Relaxed point defects in TiO2 (Pbca)

Each is one defect in a periodic cell, named by the atoms that it adds and removes. Nearby atoms may have rearranged, and its site needn't be the most stable one. Unless it was free, the lattice is the bulk crystal's, which may come from another functional.

O in place of one Ti atom (O65Ti31, charge +1, atomic moments summing to 0.8 μB), loosely relaxed in r2SCAN:
96
Lattice="0 9.1885 -5.4542 0 -9.1885 -5.4542 -10.2708 0 -5.4542" pbc="T T T"
O -8.603 0.016 -14.431
Ti -8.412 -1.215 -13.115
Ti -9.572 3.373 -13.14
O -10.104 -2.176 -12.994
O -7.897 2.441 -13.008
O -6.753 -0.138 -12.773
O -8.675 -4.732 -11.755
O -9.33 -0.109 -11.725
O -4.18 -0.114 -11.701
O -8.623 4.513 -11.731
O -7.506 -2.183 -11.502
O -5.307 2.467 -11.499
Ti -5.854 -1.207 -11.444
Ti -7.006 3.413 -11.443
O -9.844 -7.951 -10.99
Ti -8.46 -3.453 -10.429
Ti -9.564 1.162 -10.391
Ti -8.395 5.808 -10.432
Ti -3.286 -3.486 -10.345
O -10.072 -2.455 -10.272
O -4.95 -2.525 -10.295
Ti -4.398 1.168 -10.347
O -7.886 2.135 -10.277
O -2.707 2.126 -10.313
O -10.106 6.703 -10.278
O -7.687 -6.893 -10.196
O -6.763 -4.537 -10.111
O -6.066 0.081 -10.087
O -6.741 4.716 -10.128
O -1.117 -0.052 -10.048
O -9.303 4.682 -9.055
O -9.318 -4.476 -8.987
O -4.179 -4.533 -8.975
O -8.629 0.076 -9.029
O -3.548 0.093 -8.977
O -4.17 4.706 -9.006
O -5.29 -7.125 -8.779
O -7.488 -2.505 -8.837
O -2.382 -2.501 -8.752
Ti -6.98 1.173 -8.753
Ti -1.762 1.194 -8.755
O -5.311 2.124 -8.801
O -7.518 6.687 -8.795
Ti -7.138 -8.1 -8.721
Ti -5.759 -3.44 -8.703
Ti -0.728 -3.404 -8.693
O -0.252 2.174 -8.678
Ti -5.843 5.783 -8.727
Ti -8.31 -1.3 -7.796
Ti -9.492 3.426 -7.801
Ti -4.49 -5.911 -7.666
Ti -4.371 3.397 -7.675
O -2.753 -6.719 -7.566
O -4.964 -2.138 -7.568
Ti -3.269 -1.152 -7.642
O -2.74 2.476 -7.562
O -4.947 7.071 -7.574
Ti -3.304 8.034 -7.64
O -10.044 -2.025 -7.51
O -7.856 2.441 -7.548
O -6.085 -4.734 -7.391
O -6.791 -0.109 -7.381
O -1.628 -0.103 -7.356
O -6.048 4.518 -7.395
O -0.869 -4.796 -7.339
O -0.926 4.543 -7.337
O -9.523 0.396 -6.472
O -4.211 -0.097 -6.267
O -3.507 4.497 -6.269
O -3.514 -4.664 -6.242
O -7.578 -2.046 -6.073
O -5.271 2.479 -6.09
Ti -6.949 3.427 -6.061
O -2.398 7.03 -6.056
O -0.037 -6.801 -6.016
Ti -2.008 -5.655 -5.982
O -2.39 -2.11 -6.04
Ti -5.842 -1.153 -5.983
Ti -0.715 -1.177 -5.995
O -0.162 2.497 -6.015
Ti -1.838 3.398 -6.003
Ti -0.823 7.937 -5.923
Ti -3.263 -3.33 -4.855
Ti -4.432 1.222 -4.924
O -4.949 -2.441 -4.849
O -2.745 2.114 -4.842
O -6.112 0.119 -4.662
O -1.596 -4.463 -4.623
O -0.94 0.095 -4.634
O -1.624 4.666 -4.615
O -3.505 0.082 -3.546
O -2.365 -2.454 -3.31
Ti -1.863 1.185 -3.264
O -0.177 2.101 -3.318
Ti -0.68 -3.378 -3.22
O -1.623 -0.079 -1.88

Ti in place of one O atom (O63Ti33, charge +2), loosely relaxed in r2SCAN:
96
Lattice="0 9.1885 -5.4542 0 -9.1885 -5.4542 -10.2708 0 -5.4542" pbc="T T T"
O -8.611 0.061 -14.483
Ti -8.419 -1.18 -13.086
O -10.075 -2.139 -13.019
O -7.866 2.477 -12.987
O -6.743 -0.049 -12.825
Ti -9.565 3.348 -12.829
O -9.314 -0.11 -11.736
O -4.16 -0.092 -11.727
O -8.601 4.546 -11.728
O -8.761 -4.698 -11.58
O -7.459 -2.112 -11.616
Ti -5.765 -1.124 -11.452
O -5.301 2.481 -11.515
Ti -6.961 3.421 -11.408
Ti -3.291 -3.404 -10.377
Ti -8.307 -3.167 -10.373
Ti -4.418 1.205 -10.363
Ti -9.61 -8.193 -10.323
O -4.958 -2.468 -10.316
Ti -9.543 1.108 -10.332
O -7.899 2.145 -10.278
O -2.753 2.126 -10.296
Ti -8.384 5.82 -10.347
O -10.082 6.719 -10.298
O -8.062 -6.893 -10.232
O -10.037 -2.434 -10.238
Ti -9.739 -5.608 -10.145
O -0.992 0.039 -10.094
O -6.071 0.111 -10.097
O -6.737 4.704 -10.076
O -6.829 -4.475 -10.049
O -4.206 -4.494 -9.004
O -8.625 0.088 -9.013
O -3.507 0.115 -8.977
O -9.304 4.691 -9.007
O -4.177 4.685 -9.006
O -5.332 -7.05 -8.802
O -7.523 -2.461 -8.784
O -2.39 -2.465 -8.805
O -5.323 2.138 -8.792
O -0.148 2.187 -8.831
O -7.499 6.735 -8.809
Ti -6.998 -7.979 -8.679
Ti -5.824 -3.421 -8.704
Ti -0.731 -3.417 -8.739
Ti -6.997 1.232 -8.723
Ti -1.875 1.161 -8.707
Ti -5.851 5.797 -8.701
Ti -4.453 -5.788 -7.666
Ti -9.596 3.385 -7.742
Ti -4.41 3.421 -7.653
Ti -3.263 7.977 -7.683
O -2.79 -6.743 -7.606
O -10.053 -2.168 -7.559
O -4.951 -2.105 -7.584
Ti -8.408 -1.167 -7.601
Ti -3.28 -1.193 -7.642
O -2.76 2.483 -7.578
O -4.94 7.081 -7.598
O -7.884 2.498 -7.536
O -0.937 -4.718 -7.412
O -6.757 -0.072 -7.37
O -1.607 -0.093 -7.364
O -6.065 -4.678 -7.348
O -6.101 4.535 -7.344
O -0.893 4.513 -7.323
O -3.485 -4.687 -6.258
O -9.362 -0.119 -6.337
O -4.184 -0.088 -6.266
O -3.534 4.495 -6.27
O -0.23 -6.781 -6.1
Ti -1.949 -5.833 -6.089
O -7.509 -2.103 -6.067
O -2.373 -2.145 -6.076
O -5.348 2.487 -6.059
O -2.391 7.029 -6.107
Ti -0.705 -1.228 -6.003
Ti -5.859 -1.116 -6.02
O -0.254 2.397 -6.025
Ti -6.959 3.437 -6.008
Ti -1.88 3.419 -6.003
Ti -0.73 7.94 -6.018
Ti -3.35 -3.364 -4.92
O -4.938 -2.463 -4.868
Ti -4.43 1.192 -4.923
O -2.772 2.118 -4.85
O -1.276 -4.681 -4.67
O -6.126 0.151 -4.675
O -0.945 0.065 -4.64
O -1.637 4.69 -4.64
O -3.535 0.078 -3.563
O -2.405 -2.531 -3.401
O -0.197 2.106 -3.351
Ti -1.88 1.135 -3.317
Ti -0.698 -3.402 -3.221
O -1.628 -0.132 -1.949

Ti in place of one O atom (O63Ti33, charge +4, atomic moments summing to 1.6 μB), loosely relaxed in r2SCAN:
96
Lattice="0 9.1885 -5.4542 0 -9.1885 -5.4542 -10.2708 0 -5.4542" pbc="T T T"
O -8.607 0.062 -14.482
Ti -8.416 -1.191 -13.114
O -10.062 -2.156 -13.001
O -7.871 2.467 -12.98
O -6.749 -0.046 -12.825
Ti -9.583 3.284 -12.782
O -9.306 -0.132 -11.72
O -4.155 -0.073 -11.727
O -8.61 4.524 -11.735
O -8.78 -4.703 -11.556
O -7.432 -2.11 -11.64
O -5.294 2.486 -11.516
Ti -5.751 -1.098 -11.443
Ti -6.953 3.424 -11.395
Ti -3.3 -3.387 -10.364
Ti -8.26 -3.14 -10.435
Ti -8.394 5.823 -10.372
Ti -9.577 -8.231 -10.35
O -4.956 -2.456 -10.318
Ti -9.521 1.073 -10.315
Ti -4.416 1.234 -10.345
O -7.898 2.138 -10.271
O -2.74 2.129 -10.299
O -10.088 6.717 -10.296
O -8.075 -6.889 -10.228
O -10.023 -2.507 -10.206
Ti -9.771 -5.586 -10.145
O -6.829 -4.453 -10.069
O -6.063 0.122 -10.091
O -0.955 0.051 -10.08
O -6.745 4.708 -10.077
O -4.212 -4.49 -9.011
O -8.62 0.075 -9
O -3.491 0.123 -8.976
O -9.3 4.691 -9.016
O -4.185 4.703 -9.009
O -5.33 -7.05 -8.807
O -7.547 -2.479 -8.796
O -2.387 -2.468 -8.806
O -5.319 2.146 -8.79
O -0.136 2.194 -8.84
O -7.516 6.738 -8.818
Ti -6.994 -7.974 -8.669
Ti -5.82 -3.421 -8.695
Ti -0.723 -3.414 -8.731
Ti -6.99 1.238 -8.713
Ti -1.889 1.17 -8.687
Ti -5.862 5.8 -8.689
Ti -9.583 3.385 -7.777
Ti -4.471 -5.8 -7.682
Ti -4.418 3.434 -7.659
Ti -3.295 8.018 -7.655
O -2.786 -6.74 -7.607
O -10.081 -2.165 -7.554
O -4.951 -2.103 -7.59
Ti -8.405 -1.197 -7.616
Ti -3.281 -1.198 -7.641
O -2.757 2.492 -7.588
O -4.943 7.096 -7.602
O -7.874 2.508 -7.528
O -6.067 -4.681 -7.353
O -0.929 -4.737 -7.417
O -6.769 -0.081 -7.376
O -1.591 -0.097 -7.356
O -0.838 4.478 -7.38
O -6.102 4.536 -7.341
O -3.484 -4.684 -6.255
O -9.351 -0.137 -6.327
O -4.187 -0.09 -6.271
O -3.517 4.501 -6.276
O -0.206 -6.766 -6.069
Ti -1.981 -5.827 -6.109
O -7.515 -2.114 -6.084
O -2.374 -2.145 -6.073
O -5.338 2.494 -6.057
O -2.398 7.034 -6.112
Ti -0.713 -1.227 -6.008
Ti -5.87 -1.11 -6.025
O -0.247 2.382 -6.023
Ti -6.949 3.422 -5.993
Ti -1.93 3.426 -5.97
Ti -0.754 7.937 -6.012
Ti -3.39 -3.348 -4.936
O -4.964 -2.455 -4.872
Ti -4.432 1.18 -4.93
O -2.759 2.119 -4.856
O -1.261 -4.683 -4.657
O -6.127 0.161 -4.686
O -1.626 4.698 -4.653
O -0.931 0.037 -4.629
O -3.526 0.086 -3.567
O -2.414 -2.525 -3.395
Ti -1.866 1.131 -3.309
O -0.186 2.094 -3.349
Ti -0.772 -3.347 -3.219
O -1.624 -0.119 -1.939

Ti in place of one O atom (O63Ti33, charge +6), loosely relaxed in r2SCAN:
96
Lattice="0 9.1885 -5.4542 0 -9.1885 -5.4542 -10.2708 0 -5.4542" pbc="T T T"
O -8.59 0.041 -14.448
Ti -8.406 -1.224 -13.09
O -10.054 -2.188 -12.962
O -7.869 2.463 -12.969
O -6.746 -0.053 -12.8
Ti -9.583 3.226 -12.693
O -9.292 -0.156 -11.698
O -4.158 -0.055 -11.715
O -8.605 4.503 -11.703
O -7.402 -2.125 -11.647
O -8.812 -4.725 -11.498
O -5.304 2.484 -11.529
Ti -5.744 -1.08 -11.427
Ti -6.956 3.431 -11.358
Ti -8.189 -3.164 -10.455
Ti -3.295 -3.376 -10.372
Ti -4.439 1.273 -10.351
Ti -8.396 5.835 -10.366
Ti -9.476 -8.284 -10.329
Ti -9.974 -5.597 -10.259
O -4.947 -2.447 -10.304
Ti -9.499 1.031 -10.277
O -7.904 2.131 -10.253
O -2.743 2.144 -10.318
O -10.086 6.739 -10.274
O -8.073 -6.911 -10.232
O -6.812 -4.465 -10.073
O -9.965 -2.654 -10.105
O -6.056 0.13 -10.072
O -0.906 0.108 -10.062
O -6.738 4.716 -10.064
O -4.21 -4.492 -9.025
O -8.606 0.054 -8.983
O -3.47 0.147 -8.976
O -9.296 4.696 -9.017
O -4.182 4.715 -9.013
O -0.048 2.288 -8.887
O -5.357 -7.047 -8.834
Ti -0.734 -3.424 -8.754
O -7.544 -2.503 -8.784
O -2.383 -2.462 -8.815
O -5.314 2.157 -8.789
O -7.521 6.733 -8.809
Ti -5.807 -3.41 -8.699
Ti -6.977 1.238 -8.696
Ti -1.927 1.197 -8.745
Ti -5.865 5.799 -8.665
Ti -6.997 -7.977 -8.633
Ti -9.57 3.38 -7.815
Ti -4.542 -5.798 -7.726
Ti -4.422 3.454 -7.66
O -2.828 -6.754 -7.642
O -4.945 -2.104 -7.584
Ti -8.387 -1.22 -7.613
Ti -3.293 -1.207 -7.641
O -2.715 2.524 -7.607
O -0.65 4.494 -7.563
O -4.943 7.104 -7.587
Ti -3.326 8.047 -7.625
O -10.103 -2.114 -7.517
O -7.875 2.515 -7.521
O -0.938 -4.77 -7.438
O -6.08 -4.681 -7.36
O -6.768 -0.086 -7.367
O -1.574 -0.076 -7.362
O -6.094 4.527 -7.332
O -3.522 -4.67 -6.273
O -9.327 -0.126 -6.316
O -4.185 -0.092 -6.279
O -3.498 4.504 -6.288
Ti -2.103 -5.822 -6.233
O -0.213 -6.759 -6.057
O -7.514 -2.12 -6.082
O -2.375 -2.147 -6.089
Ti -0.744 -1.175 -6.105
O -5.328 2.484 -6.064
O -2.394 7.047 -6.117
Ti -5.877 -1.113 -6.02
O -0.257 2.365 -5.988
Ti -6.948 3.375 -5.972
Ti -0.767 7.967 -5.99
Ti -1.98 3.375 -5.936
Ti -3.419 -3.324 -4.934
O -4.977 -2.441 -4.862
Ti -4.456 1.148 -4.929
O -2.76 2.118 -4.857
O -1.278 -4.667 -4.697
O -6.126 0.153 -4.678
O -1.603 4.71 -4.689
O -0.917 -0.007 -4.609
O -3.527 0.089 -3.567
O -2.457 -2.482 -3.401
Ti -1.847 1.077 -3.329
O -0.182 2.076 -3.339
Ti -0.814 -3.207 -3.211
O -1.629 -0.092 -1.912

Ti in place of one O atom (O63Ti33, charge +3, atomic moments summing to 0.9 μB), loosely relaxed in r2SCAN:
96
Lattice="0 9.1885 -5.4542 0 -9.1885 -5.4542 -10.2708 0 -5.4542" pbc="T T T"
O -8.614 0.064 -14.479
Ti -8.418 -1.195 -13.096
O -10.072 -2.143 -13.013
O -7.869 2.478 -12.986
O -6.746 -0.05 -12.823
Ti -9.574 3.338 -12.816
O -9.311 -0.115 -11.729
O -4.157 -0.088 -11.729
O -8.604 4.544 -11.733
O -8.776 -4.698 -11.564
O -7.454 -2.105 -11.621
O -5.3 2.481 -11.516
Ti -5.753 -1.114 -11.448
Ti -6.959 3.422 -11.401
Ti -3.297 -3.404 -10.368
Ti -8.29 -3.15 -10.387
Ti -4.416 1.208 -10.364
Ti -8.392 5.831 -10.362
Ti -9.591 -8.24 -10.343
O -4.957 -2.467 -10.319
Ti -9.537 1.104 -10.338
O -7.897 2.143 -10.274
O -2.746 2.12 -10.301
O -10.09 6.714 -10.301
O -8.088 -6.891 -10.231
O -10.029 -2.452 -10.231
Ti -9.748 -5.593 -10.146
O -6.829 -4.468 -10.056
O -0.963 0.039 -10.088
O -6.067 0.115 -10.094
O -6.743 4.707 -10.078
O -4.206 -4.495 -9.002
O -8.627 0.088 -9.005
O -3.494 0.119 -8.979
O -9.3 4.695 -9.008
O -4.183 4.689 -9.005
O -5.334 -7.049 -8.803
O -7.525 -2.466 -8.786
O -2.39 -2.465 -8.807
O -5.318 2.138 -8.789
O -0.144 2.194 -8.848
O -7.508 6.739 -8.811
Ti -6.996 -7.975 -8.665
Ti -5.814 -3.427 -8.698
Ti -0.729 -3.412 -8.729
Ti -6.991 1.237 -8.717
Ti -1.883 1.167 -8.693
Ti -5.852 5.793 -8.702
Ti -9.593 3.385 -7.762
Ti -4.454 -5.796 -7.663
Ti -4.412 3.423 -7.654
Ti -3.275 7.976 -7.693
O -2.788 -6.744 -7.607
O -4.95 -2.103 -7.587
Ti -8.397 -1.178 -7.624
Ti -3.279 -1.197 -7.64
O -2.755 2.485 -7.587
O -4.945 7.085 -7.603
O -10.058 -2.162 -7.55
O -7.881 2.509 -7.534
O -0.938 -4.73 -7.42
O -6.762 -0.075 -7.374
O -1.599 -0.093 -7.362
O -6.067 -4.68 -7.349
O -6.103 4.535 -7.342
O -0.884 4.503 -7.334
O -3.488 -4.691 -6.255
O -9.35 -0.13 -6.328
O -4.187 -0.087 -6.27
O -3.526 4.492 -6.267
O -0.223 -6.776 -6.083
Ti -1.954 -5.829 -6.081
O -7.513 -2.102 -6.072
O -2.373 -2.144 -6.078
O -5.349 2.491 -6.055
O -2.399 7.028 -6.111
Ti -0.71 -1.22 -5.995
Ti -5.86 -1.114 -6.015
O -0.247 2.396 -6.027
Ti -6.954 3.435 -6.001
Ti -1.892 3.426 -5.984
Ti -0.754 7.927 -6.031
Ti -3.355 -3.361 -4.924
O -4.943 -2.461 -4.87
Ti -4.432 1.186 -4.924
O -2.767 2.117 -4.853
O -1.288 -4.672 -4.673
O -6.128 0.155 -4.679
O -0.939 0.06 -4.637
O -1.632 4.693 -4.643
O -3.532 0.082 -3.567
O -2.411 -2.528 -3.403
Ti -1.882 1.141 -3.306
O -0.193 2.1 -3.348
Ti -0.71 -3.391 -3.216
O -1.626 -0.132 -1.948

Ti in place of one O atom (O63Ti33, charge +5, atomic moments summing to 0.9 μB), loosely relaxed in r2SCAN:
96
Lattice="0 9.1885 -5.4542 0 -9.1885 -5.4542 -10.2708 0 -5.4542" pbc="T T T"
O -8.677 0.131 -14.423
Ti -8.405 -1.18 -13.121
O -7.89 2.461 -12.986
O -10.084 -2.166 -12.905
O -6.77 -0.085 -12.824
Ti -9.59 3.241 -12.752
O -9.301 -0.143 -11.696
O -4.189 -0.072 -11.728
O -8.643 4.518 -11.734
O -8.718 -4.772 -11.58
O -7.463 -2.117 -11.61
O -5.336 2.477 -11.561
Ti -5.781 -1.145 -11.462
Ti -6.983 3.434 -11.393
Ti -9.465 -8.098 -10.418
Ti -10.213 -5.259 -10.356
Ti -3.272 -3.369 -10.372
Ti -8.069 -3.321 -10.424
Ti -4.509 1.243 -10.407
O -2.789 2.132 -10.37
O -7.859 -7.053 -10.302
O -4.924 -2.438 -10.313
Ti -9.484 1.048 -10.274
O -7.895 2.119 -10.274
Ti -8.415 5.822 -10.345
O -10.092 6.767 -10.233
O -6.7 -4.509 -10.099
O -6.077 0.11 -10.097
O -6.77 4.706 -10.077
O -0.883 0.197 -10.048
O -9.785 -3.456 -9.652
O -4.194 -4.483 -9.026
O -8.603 0.045 -8.978
O -3.498 0.153 -9.011
O -0.009 2.563 -9.019
O -9.328 4.704 -9.003
O -4.192 4.709 -9.022
O -5.349 -7.054 -8.849
O -7.466 -2.474 -8.804
O -2.372 -2.427 -8.823
Ti -2.01 1.255 -8.843
O -5.316 2.146 -8.812
O -7.526 6.742 -8.814
Ti -7 -7.98 -8.681
Ti -5.768 -3.408 -8.664
Ti -0.711 -3.402 -8.699
Ti -6.952 1.185 -8.704
Ti -5.842 5.793 -8.71
Ti -9.55 3.343 -7.772
O -2.821 -6.722 -7.697
Ti -4.512 -5.799 -7.733
Ti -3.319 -1.198 -7.656
Ti -4.412 3.446 -7.68
O -4.927 -2.117 -7.567
Ti -8.341 -1.223 -7.598
O -7.856 2.485 -7.567
O -2.714 2.536 -7.635
O -4.955 7.09 -7.584
Ti -3.315 8.046 -7.634
O -10.102 -2.078 -7.488
O -6.111 -4.683 -7.38
O -6.747 -0.105 -7.353
O -1.625 0.015 -7.4
O -6.076 4.511 -7.361
O -0.881 -4.698 -7.307
O -0.841 4.473 -7.316
O -3.584 -4.658 -6.35
O -9.303 -0.113 -6.289
O -4.187 -0.105 -6.28
O -3.492 4.5 -6.273
Ti -2.081 -5.797 -6.209
Ti -0.805 -1.009 -6.203
O -0.151 -6.761 -6.132
O -7.509 -2.134 -6.072
O -2.36 -2.113 -6.118
O -0.23 2.33 -6.054
O -5.291 2.453 -6.098
O -2.339 7.027 -6.138
Ti -6.924 3.326 -6.025
Ti -5.837 -1.17 -5.946
Ti -1.953 3.405 -5.924
Ti -0.741 8.043 -5.938
Ti -3.303 -3.394 -4.964
O -4.947 -2.48 -4.861
Ti -4.436 1.155 -4.929
O -2.74 2.071 -4.891
O -1.683 -4.547 -4.619
O -0.899 -0.03 -4.586
O -6.085 0.086 -4.63
O -1.626 4.678 -4.605
O -3.517 0.099 -3.554
O -2.469 -2.407 -3.392
O -0.178 2.097 -3.377
Ti -1.844 1.099 -3.311
Ti -0.912 -3.262 -2.941
O -1.639 -0.057 -1.875
